Relaxed point defects in TiV3C (Pnma)

Each is one defect in a periodic cell, named by the atoms that it adds and removes. Nearby atoms may have rearranged, and its site needn't be the most stable one. Unless it was free, the lattice is the bulk crystal's, which may come from another functional.

One interstitial N atom (C16NTi16V48), relaxed in r2SCAN with the lattice free:
81
Lattice="7.6722 6.0759 -0.0291 -7.6722 6.0758 0.0291 -0.039 -6.0759 10.354" pbc="T T T"
Ti 1.385 3.796 0.235
Ti 1.383 6.84 0.245
Ti 1.391 9.872 0.228
Ti -6.289 6.828 0.275
V -3.417 3.796 0.835
V 4.247 3.796 0.822
V -3.421 6.832 0.843
V 4.251 6.836 0.814
C 2.779 2.273 1.347
C 2.779 5.319 1.347
C 2.782 8.358 1.339
C -4.891 5.31 1.368
V -1.141 0.751 2.249
V -1.141 3.796 2.238
V -1.141 6.841 2.249
V -1.154 9.872 2.254
V 0.782 -0.772 2.381
V 0.794 2.27 2.385
V 0.794 5.322 2.385
V 0.782 8.364 2.381
V -3.044 2.272 2.773
V 4.621 2.275 2.76
V -3.044 5.319 2.773
V 4.621 5.317 2.76
V 2.684 0.745 2.922
V -4.988 3.796 2.942
V 2.684 3.796 2.917
V 2.684 6.847 2.922
C -1.052 -0.764 3.82
C -1.031 2.268 3.799
C -1.031 5.324 3.799
C -1.052 8.356 3.82
V 0.426 0.746 4.349
V 0.43 3.796 4.337
V 0.426 6.846 4.349
V -7.247 3.796 4.386
Ti -2.444 0.752 4.925
Ti -2.397 3.796 4.871
Ti 5.209 3.796 4.903
Ti -2.444 6.84 4.925
Ti 2.47 2.262 5.415
Ti 2.47 5.33 5.415
Ti 2.517 -0.823 5.493
Ti -5.155 2.339 5.522
V -0.421 -0.76 5.987
V -0.4 2.275 5.987
V 7.251 2.276 5.958
V -0.4 5.317 5.987
N -3.778 3.796 6.248
C 1.044 0.755 6.522
C 1.059 3.796 6.518
C 1.044 6.836 6.522
C 0.974 -2.28 6.573
V -2.702 -0.749 7.429
V 4.97 2.265 7.4
V -2.774 2.358 7.391
V -2.774 5.234 7.391
V -4.659 0.74 7.62
V 3.013 0.776 7.591
V 3.037 3.796 7.568
V 2.809 -2.28 7.821
V -0.827 0.784 7.932
V -0.8 3.796 7.939
V -0.827 6.808 7.932
V -0.833 -2.28 7.96
V 1.057 -3.852 8.122
V 1.057 -0.708 8.122
V 1.122 2.28 8.091
V 1.122 5.311 8.091
C -2.795 -2.28 9
C 4.88 0.742 8.955
C -2.793 0.774 8.985
C -2.796 3.796 9.057
V -4.256 -0.761 9.541
V 3.418 -0.727 9.54
V 3.416 2.277 9.512
V -4.254 2.243 9.569
Ti -1.403 -3.81 10.11
Ti 6.274 -0.757 10.07
Ti -1.403 -0.749 10.11
Ti -1.398 2.273 10.1
